Relaxed structures from a DFT study of C on Se's site in free-standing monolayer WSSe (Janus 2H)

They can include metastable forms and reference structures, such as a clean host or a free molecule. Learned potentials proposed many of the starting structures, and made any amorphous part.

A slab (CS36Se35W36, charge -2), relaxed in HSE06:
108
Lattice="19.3317 0 0 -9.6658 16.7417 0 0 0 19" pbc="T T F"
Se 9.666 1.86 7.745
Se 8.048 4.646 7.743
Se 11.284 4.646 7.743
Se 6.437 7.436 7.743
Se 9.666 7.44 7.739
Se 12.895 7.436 7.742
Se -4.832 10.231 7.745
Se -1.609 10.22 7.748
Se 1.61 10.22 7.748
Se 4.833 10.231 7.745
Se 8.055 10.239 7.743
Se 11.277 10.239 7.743
Se -3.231 13.028 7.749
Se 0 13.021 7.744
Se 3.231 13.028 7.748
Se -1.621 15.816 7.749
Se 1.621 15.816 7.748
Se 3.14 1.874 7.807
Se 6.415 1.86 7.755
Se 12.916 1.86 7.754
Se 16.193 1.873 7.807
Se -1.581 4.572 7.806
Se 1.583 4.572 7.807
Se 4.815 4.64 7.764
Se 14.518 4.639 7.763
Se -3.207 7.416 7.754
Se 0.001 7.402 7.767
Se 3.208 7.416 7.754
Se -6.458 13.046 7.754
Se 6.458 13.046 7.754
Se 9.666 13.042 7.764
Se -4.867 15.831 7.768
Se 4.867 15.831 7.767
Se -8.108 15.875 7.807
Se 8.108 15.875 7.807
C -0.001 1.86 8.487
W 6.436 -0.001 9.449
W 9.666 -0.001 9.436
W 12.895 -0.001 9.448
W 8.049 2.785 9.437
W 11.282 2.785 9.436
W 6.442 5.579 9.44
W 9.666 5.578 9.43
W 12.89 5.579 9.439
W -4.826 8.368 9.436
W -1.606 8.365 9.448
W 1.607 8.364 9.448
W 4.826 8.368 9.437
W 8.053 8.372 9.43
W 11.279 8.372 9.43
W -6.442 11.168 9.436
W -3.221 11.161 9.436
W 0 11.161 9.436
W 3.221 11.161 9.436
W 6.443 11.168 9.437
W 9.666 11.163 9.44
W -4.836 13.958 9.448
W -1.611 13.952 9.437
W 1.612 13.952 9.436
W 4.836 13.958 9.448
W 3.214 0.005 9.488
W 16.117 0.004 9.488
W 0 0.139 9.537
W -1.492 2.722 9.538
W 1.49 2.72 9.537
W 4.831 2.798 9.465
W 14.502 2.797 9.464
W 0 5.572 9.488
W 3.228 5.575 9.465
W 16.106 5.575 9.464
W 8.063 13.949 9.464
W 11.269 13.949 9.465
S 3.225 1.865 11.012
S 6.448 1.858 10.977
S 9.666 1.859 10.96
S 12.884 1.858 10.975
S 16.106 1.864 11.012
S 8.058 4.649 10.959
S 11.275 4.648 10.958
S -1.616 4.652 11.012
S 1.617 4.651 11.012
S 4.844 4.657 10.982
S 14.489 4.656 10.98
S -3.222 7.445 10.975
S 0 7.448 10.988
S 3.222 7.446 10.976
S 6.444 7.444 10.959
S 9.666 7.441 10.953
S 12.888 7.444 10.958
S -4.831 10.231 10.96
S -1.61 10.234 10.964
S 1.611 10.234 10.964
S 4.832 10.232 10.96
S 8.052 10.229 10.959
S 11.28 10.229 10.959
S -6.44 13.019 10.976
S -3.219 13.02 10.964
S 0 13.021 10.961
S 3.219 13.02 10.964
S 6.44 13.019 10.976
S 9.666 13.009 10.981
S -8.057 15.806 11.012
S -4.826 15.808 10.989
S -1.608 15.809 10.964
S 1.609 15.809 10.964
S 4.826 15.807 10.988
S 8.057 15.806 11.012
S -0.001 1.86 11.261

A slab (CS36Se35W36), relaxed in HSE06:
108
Lattice="19.3317 0 0 -9.6658 16.7417 0 0 0 19" pbc="T T F"
Se 6.423 1.858 7.785
Se 9.666 1.86 7.769
Se 12.909 1.858 7.785
Se 4.806 4.635 7.798
Se 8.047 4.648 7.768
Se 11.285 4.648 7.768
Se 14.526 4.635 7.798
Se -3.209 7.423 7.785
Se 0 7.423 7.799
Se 3.21 7.423 7.785
Se 6.437 7.435 7.768
Se 9.666 7.441 7.762
Se 12.895 7.435 7.768
Se -4.833 10.231 7.769
Se -1.61 10.225 7.773
Se 1.61 10.225 7.773
Se 4.833 10.231 7.769
Se 8.057 10.24 7.768
Se 11.275 10.24 7.768
Se -6.453 13.041 7.785
Se -3.227 13.025 7.773
Se 0 13.021 7.769
Se 3.227 13.025 7.773
Se 6.453 13.041 7.785
Se 9.666 13.053 7.798
Se -4.848 15.82 7.799
Se -1.616 15.814 7.773
Se 1.617 15.814 7.773
Se 4.849 15.82 7.799
Se 3.153 1.853 7.852
Se 16.179 1.853 7.852
Se -1.57 4.595 7.852
Se 1.57 4.595 7.852
Se -8.083 15.875 7.852
Se 8.083 15.875 7.852
C 0 1.86 8.749
W 9.666 0 9.463
W 4.826 2.779 9.501
W 8.053 2.789 9.463
W 11.279 2.789 9.463
W 14.506 2.779 9.501
W -3.208 5.58 9.501
W 0 5.593 9.529
W 3.208 5.58 9.501
W 6.439 5.578 9.467
W 9.666 5.579 9.456
W 12.893 5.578 9.467
W -4.831 8.37 9.463
W -1.61 8.374 9.478
W 1.611 8.374 9.478
W 4.832 8.37 9.463
W 8.054 8.371 9.456
W 11.278 8.371 9.456
W -6.444 11.163 9.463
W -3.222 11.161 9.463
W 0 11.162 9.464
W 3.222 11.161 9.463
W 6.444 11.163 9.463
W 9.666 11.167 9.467
W -8.048 13.963 9.501
W -4.829 13.95 9.478
W -1.61 13.951 9.464
W 1.61 13.951 9.464
W 4.83 13.95 9.478
W 8.049 13.963 9.501
W -6.433 16.735 9.529
W -3.219 16.739 9.478
W 3.219 16.739 9.478
W 6.433 16.735 9.529
W 0 0.035 9.6
W -1.58 2.772 9.6
W 1.58 2.772 9.6
S 6.459 1.858 11.004
S 9.666 1.861 10.987
S 12.873 1.858 11.004
S 4.838 4.653 11.009
S 8.058 4.652 10.986
S 11.274 4.652 10.986
S 14.494 4.653 11.009
S 6.447 7.442 10.986
S 9.666 7.441 10.98
S 12.885 7.442 10.986
S -3.228 7.455 11.004
S 0 7.474 11.024
S 3.228 7.455 11.004
S -4.834 10.23 10.987
S -1.612 10.24 10.994
S 1.613 10.24 10.994
S 4.834 10.23 10.987
S 8.055 10.228 10.986
S 11.277 10.228 10.986
S -6.434 13.009 11.004
S -3.214 13.015 10.994
S 0 13.021 10.99
S 3.215 13.015 10.994
S 6.435 13.009 11.004
S 9.666 13.015 11.009
S -4.804 15.795 11.024
S -1.602 15.808 10.994
S 1.602 15.808 10.994
S 4.804 15.795 11.024
S 3.26 1.847 11.065
S 16.073 1.847 11.065
S -1.618 4.689 11.065
S 1.619 4.689 11.065
S -8.025 15.786 11.065
S 8.025 15.786 11.065
S 0 1.86 11.238

A slab (CS36Se35W36, charge -1, net moment 1 μB), relaxed in HSE06:
108
Lattice="19.3317 0 0 -9.6658 16.7417 0 0 0 19" pbc="T T F"
Se 3.14 1.861 7.836
Se 6.416 1.859 7.779
Se 9.666 1.86 7.765
Se 12.916 1.86 7.779
Se 16.193 1.861 7.836
Se -1.57 4.578 7.836
Se 1.571 4.578 7.836
Se 4.807 4.635 7.788
Se 8.046 4.646 7.763
Se 11.286 4.646 7.763
Se 14.525 4.635 7.788
Se -3.207 7.417 7.779
Se 0 7.412 7.792
Se 3.208 7.417 7.779
Se 6.436 7.435 7.763
Se 9.666 7.441 7.758
Se 12.896 7.435 7.763
Se -4.833 10.231 7.765
Se -1.61 10.222 7.769
Se 1.61 10.222 7.769
Se 4.833 10.231 7.765
Se 8.056 10.24 7.763
Se 11.276 10.24 7.763
Se -6.457 13.046 7.779
Se -3.229 13.026 7.769
Se 0 13.021 7.765
Se 3.23 13.026 7.769
Se 6.458 13.046 7.779
Se 9.666 13.052 7.788
Se -4.858 15.826 7.792
Se -1.619 15.815 7.769
Se 1.619 15.815 7.769
Se 4.858 15.826 7.792
Se -8.097 15.882 7.836
Se 8.097 15.882 7.836
C 0 1.86 8.572
W 3.223 -0.001 9.518
W 6.441 -0.001 9.471
W 9.666 -0.001 9.458
W 12.891 -0.001 9.471
W 16.109 -0.001 9.518
W 4.821 2.786 9.49
W 8.05 2.788 9.458
W 11.282 2.788 9.458
W 14.512 2.786 9.49
W -3.212 5.572 9.49
W 0 5.582 9.518
W 3.212 5.572 9.49
W 6.439 5.577 9.461
W 9.666 5.578 9.45
W 12.893 5.577 9.461
W -4.828 8.368 9.458
W -1.608 8.369 9.471
W 1.609 8.369 9.471
W 4.828 8.368 9.458
W 8.053 8.372 9.451
W 11.279 8.372 9.451
W -6.444 11.167 9.458
W -3.221 11.161 9.458
W 0 11.161 9.459
W 3.222 11.161 9.458
W 6.444 11.167 9.458
W 9.666 11.167 9.461
W -8.057 13.964 9.49
W -4.833 13.955 9.471
W -1.611 13.951 9.459
W 1.611 13.951 9.459
W 4.834 13.955 9.471
W 8.058 13.964 9.49
W 0 0.084 9.578
W -1.538 2.748 9.578
W 1.538 2.748 9.578
S 3.24 1.854 11.049
S 6.451 1.859 10.996
S 9.666 1.861 10.981
S 12.882 1.859 10.996
S 16.092 1.854 11.049
S -1.614 4.669 11.049
S 1.614 4.669 11.049
S 4.838 4.653 11.002
S 8.057 4.65 10.98
S 11.275 4.65 10.98
S 14.495 4.653 11.002
S -3.224 7.447 10.996
S 3.225 7.447 10.997
S 6.445 7.442 10.98
S 9.666 7.441 10.974
S 12.887 7.442 10.98
S 0 7.462 11.015
S -4.833 10.231 10.981
S -1.611 10.237 10.987
S 1.612 10.237 10.987
S 4.834 10.231 10.981
S 8.054 10.229 10.98
S 11.278 10.229 10.98
S -6.44 13.016 10.997
S -3.217 13.018 10.987
S 0 13.021 10.984
S 3.218 13.018 10.987
S 6.44 13.016 10.996
S 9.666 13.016 11.002
S -8.04 15.8 11.049
S -4.815 15.801 11.015
S -1.606 15.809 10.987
S 1.606 15.809 10.987
S 4.815 15.801 11.015
S 8.041 15.799 11.049
S 0 1.86 11.242

A slab (CS36Se35W36), relaxed in rev-vdW-DF2:
108
Lattice="19.4273 0 0 -9.7137 16.8245 0 0 0 19" pbc="T T F"
Se 9.714 1.87 7.739
Se 8.086 4.671 7.739
Se 11.341 4.671 7.739
Se 6.469 7.471 7.739
Se 9.714 7.478 7.733
Se 12.958 7.471 7.739
Se -4.857 10.282 7.739
Se -1.618 10.276 7.743
Se 1.618 10.276 7.743
Se 4.857 10.281 7.739
Se 8.097 10.291 7.739
Se 11.331 10.291 7.739
Se -3.243 13.089 7.743
Se 0 13.086 7.739
Se 3.243 13.089 7.743
Se -1.624 15.892 7.743
Se 1.624 15.892 7.743
Se 3.167 1.862 7.823
Se 6.454 1.868 7.756
Se 12.973 1.867 7.755
Se 16.261 1.862 7.823
Se -1.577 4.615 7.823
Se 1.577 4.616 7.823
Se 4.829 4.657 7.769
Se 14.598 4.657 7.769
Se -3.225 7.46 7.755
Se 0 7.461 7.767
Se 3.225 7.46 7.755
Se -6.485 13.106 7.755
Se 6.485 13.106 7.755
Se 9.714 13.118 7.769
Se -4.872 15.898 7.767
Se 4.872 15.898 7.767
Se -8.124 15.955 7.823
Se 8.124 15.955 7.823
C 0 1.869 8.706
W 9.714 5.607 9.448
W 8.094 8.413 9.448
W 11.334 8.413 9.448
W 9.714 0 9.454
W 4.848 2.792 9.493
W 8.093 2.803 9.455
W 11.335 2.803 9.455
W 14.579 2.792 9.493
W -3.224 5.607 9.493
W 0 5.623 9.52
W 3.224 5.607 9.493
W 6.47 5.605 9.46
W 12.957 5.605 9.459
W -4.855 8.411 9.455
W -1.618 8.416 9.469
W 1.618 8.416 9.469
W 4.855 8.411 9.455
W -6.476 11.219 9.455
W -3.238 11.216 9.454
W 0 11.217 9.455
W 3.238 11.216 9.454
W 6.476 11.218 9.455
W 9.714 11.223 9.459
W -8.089 14.034 9.493
W -4.853 14.02 9.469
W -1.618 14.02 9.455
W 1.618 14.02 9.455
W 4.853 14.02 9.469
W 8.089 14.033 9.493
W -6.463 16.817 9.52
W -3.235 16.821 9.469
W 3.235 16.821 9.469
W 6.463 16.817 9.52
W 0 0.05 9.588
W -1.575 2.779 9.588
W 1.575 2.779 9.588
S 6.491 1.867 11.01
S 9.714 1.87 10.994
S 12.937 1.867 11.009
S 4.861 4.676 11.016
S 8.097 4.675 10.994
S 11.33 4.675 10.993
S 14.566 4.676 11.016
S -3.243 7.492 11.009
S 0 7.512 11.031
S 3.243 7.492 11.01
S 6.478 7.479 10.994
S 9.714 7.478 10.987
S 12.949 7.479 10.993
S -4.858 10.281 10.994
S -1.62 10.291 11
S 1.62 10.291 11.001
S 4.858 10.281 10.994
S 8.094 10.279 10.993
S 11.333 10.279 10.993
S -6.466 13.074 11.009
S -3.23 13.08 11
S 0 13.086 10.996
S 3.23 13.08 11
S 6.466 13.074 11.009
S 9.714 13.081 11.016
S -4.827 15.873 11.031
S -1.61 15.886 11.001
S 1.61 15.886 11
S 4.827 15.873 11.031
S 3.271 1.856 11.068
S 16.156 1.855 11.067
S -1.624 4.709 11.067
S 1.623 4.709 11.068
S -8.066 15.868 11.067
S 8.066 15.868 11.067
S 0 1.869 11.267

A slab (CS36Se35W36, charge -1, net moment 1 μB), relaxed in rev-vdW-DF2:
108
Lattice="19.4273 0 0 -9.7137 16.8245 0 0 0 19" pbc="T T F"
Se 9.713 1.869 7.738
Se 8.086 4.669 7.737
Se 11.342 4.669 7.736
Se 6.468 7.472 7.737
Se 9.714 7.478 7.731
Se 12.96 7.472 7.736
Se -4.857 10.282 7.737
Se -1.618 10.273 7.741
Se 1.618 10.273 7.741
Se 4.856 10.282 7.737
Se 8.095 10.291 7.736
Se 11.331 10.292 7.736
Se -3.245 13.091 7.741
Se 0 13.086 7.737
Se 3.244 13.091 7.741
Se -1.627 15.893 7.741
Se 1.626 15.893 7.741
Se 3.157 1.871 7.811
Se 6.448 1.868 7.752
Se 12.979 1.868 7.75
Se 16.272 1.869 7.81
Se -1.578 4.602 7.81
Se 1.579 4.602 7.811
Se 4.83 4.658 7.762
Se 14.597 4.658 7.761
Se 0 7.45 7.763
Se -3.223 7.454 7.751
Se 3.223 7.454 7.751
Se -6.488 13.11 7.751
Se 6.488 13.11 7.751
Se 9.714 13.117 7.762
Se -4.882 15.904 7.764
Se 4.881 15.903 7.763
Se -8.136 15.961 7.811
Se 8.137 15.96 7.811
C 0 1.869 8.568
W 9.714 5.606 9.445
W 8.093 8.413 9.445
W 11.335 8.414 9.444
W 3.241 -0.001 9.512
W 9.713 -0.001 9.451
W 4.847 2.799 9.486
W 8.09 2.801 9.452
W 11.338 2.801 9.451
W 14.582 2.798 9.484
W -3.227 5.601 9.484
W 0 5.612 9.511
W 3.228 5.602 9.485
W 6.47 5.605 9.456
W 12.958 5.605 9.455
W -4.851 8.41 9.451
W -1.616 8.411 9.465
W 1.615 8.411 9.465
W 4.851 8.41 9.452
W -6.475 11.222 9.451
W -3.237 11.217 9.451
W 0 11.217 9.452
W 3.237 11.217 9.451
W 6.475 11.222 9.452
W 9.713 11.223 9.455
W -8.095 14.033 9.485
W -4.856 14.024 9.465
W -1.619 14.02 9.452
W 1.618 14.02 9.452
W 4.856 14.024 9.465
W 8.095 14.032 9.484
W -3.241 16.823 9.466
W 3.24 16.822 9.465
W 6.472 16.822 9.511
W 0 0.09 9.571
W -1.541 2.758 9.57
W 1.54 2.76 9.571
S 6.484 1.867 11.007
S 9.714 1.869 10.99
S 12.944 1.867 11.006
S 4.861 4.676 11.012
S 8.097 4.673 10.989
S 11.331 4.673 10.989
S 14.567 4.675 11.011
S -3.24 7.485 11.006
S 0 7.5 11.025
S 3.24 7.486 11.006
S 6.476 7.479 10.989
S 9.714 7.478 10.983
S 12.951 7.479 10.989
S -4.857 10.282 10.99
S -1.62 10.288 10.996
S 1.619 10.288 10.996
S 4.856 10.282 10.99
S 8.093 10.28 10.989
S 11.334 10.281 10.989
S -6.47 13.08 11.006
S -3.232 13.082 10.996
S 0 13.086 10.993
S 3.232 13.082 10.996
S 6.469 13.08 11.006
S 9.713 13.081 11.012
S -4.838 15.879 11.025
S -1.613 15.887 10.996
S 1.613 15.887 10.996
S 4.837 15.879 11.025
S 3.255 1.864 11.057
S 16.172 1.862 11.056
S -1.622 4.691 11.056
S 1.622 4.692 11.056
S -8.08 15.878 11.056
S 8.08 15.877 11.056
S 0 1.869 11.269

A slab (CS36Se35W36, charge -2), relaxed in rev-vdW-DF2:
108
Lattice="19.4273 0 0 -9.7137 16.8245 0 0 0 19" pbc="T T F"
Se 6.447 1.868 7.733
Se 9.714 1.869 7.725
Se 12.98 1.868 7.733
Se 4.836 4.661 7.745
Se 8.087 4.67 7.722
Se 11.341 4.669 7.722
Se 14.592 4.661 7.745
Se 0 7.438 7.748
Se -3.222 7.454 7.733
Se 3.222 7.453 7.734
Se 6.468 7.473 7.723
Se 9.714 7.478 7.719
Se 12.959 7.472 7.722
Se -4.856 10.282 7.725
Se -1.617 10.271 7.727
Se 1.618 10.271 7.727
Se 4.856 10.282 7.725
Se 8.095 10.291 7.722
Se 11.332 10.291 7.722
Se -6.489 13.111 7.733
Se -3.246 13.092 7.727
Se 0 13.086 7.723
Se 3.246 13.092 7.727
Se 6.488 13.111 7.733
Se 9.714 13.111 7.745
Se -4.891 15.91 7.747
Se -1.629 15.894 7.727
Se 1.629 15.894 7.727
Se 4.89 15.909 7.748
Se 3.155 1.883 7.789
Se 16.273 1.881 7.79
Se -1.587 4.595 7.789
Se 1.589 4.595 7.789
Se -8.147 15.956 7.789
Se 8.147 15.956 7.789
C -0.001 1.869 8.485
W 8.088 2.798 9.438
W 11.339 2.798 9.438
W 6.473 5.606 9.442
W 9.714 5.605 9.431
W 12.955 5.606 9.441
W -4.849 8.41 9.438
W -1.614 8.408 9.449
W 1.614 8.407 9.45
W 4.849 8.41 9.438
W 8.092 8.414 9.431
W 11.335 8.414 9.431
W -6.474 11.224 9.438
W -3.236 11.217 9.437
W 0 11.216 9.437
W 3.236 11.217 9.437
W 6.474 11.225 9.438
W 9.714 11.22 9.441
W -4.858 14.027 9.449
W -1.619 14.02 9.437
W 1.619 14.02 9.437
W 4.858 14.027 9.45
W -3.245 16.823 9.449
W 0 16.823 9.437
W 3.244 16.823 9.449
W 3.231 0.004 9.491
W 16.195 0.003 9.492
W 0 0.135 9.541
W -1.502 2.736 9.541
W 1.501 2.736 9.54
W 4.855 2.808 9.466
W 14.572 2.807 9.466
W 0.001 5.601 9.492
W 3.24 5.605 9.466
W 16.188 5.605 9.466
W 8.098 14.021 9.466
W 11.329 14.021 9.466
S 3.243 1.874 11.03
S 6.481 1.865 10.993
S 9.714 1.867 10.976
S 12.946 1.865 10.993
S 16.183 1.873 11.03
S -1.624 4.677 11.03
S 1.626 4.676 11.03
S 4.866 4.678 10.997
S 8.098 4.671 10.975
S 11.331 4.671 10.975
S 14.562 4.678 10.997
S -3.237 7.485 10.993
S 0 7.488 11.006
S 3.237 7.485 10.994
S 6.475 7.481 10.975
S 9.714 7.478 10.968
S 12.952 7.481 10.975
S -4.855 10.283 10.975
S -1.618 10.286 10.98
S 1.618 10.286 10.98
S 4.855 10.283 10.976
S 8.092 10.281 10.975
S 11.336 10.281 10.975
S -6.469 13.083 10.993
S -3.234 13.084 10.98
S 0 13.086 10.977
S 3.233 13.084 10.98
S 6.469 13.083 10.993
S 9.714 13.076 10.997
S -8.095 15.883 11.03
S -4.849 15.885 11.006
S -1.616 15.887 10.98
S 1.615 15.887 10.98
S 4.848 15.885 11.006
S 8.095 15.882 11.03
S -0.001 1.869 11.281
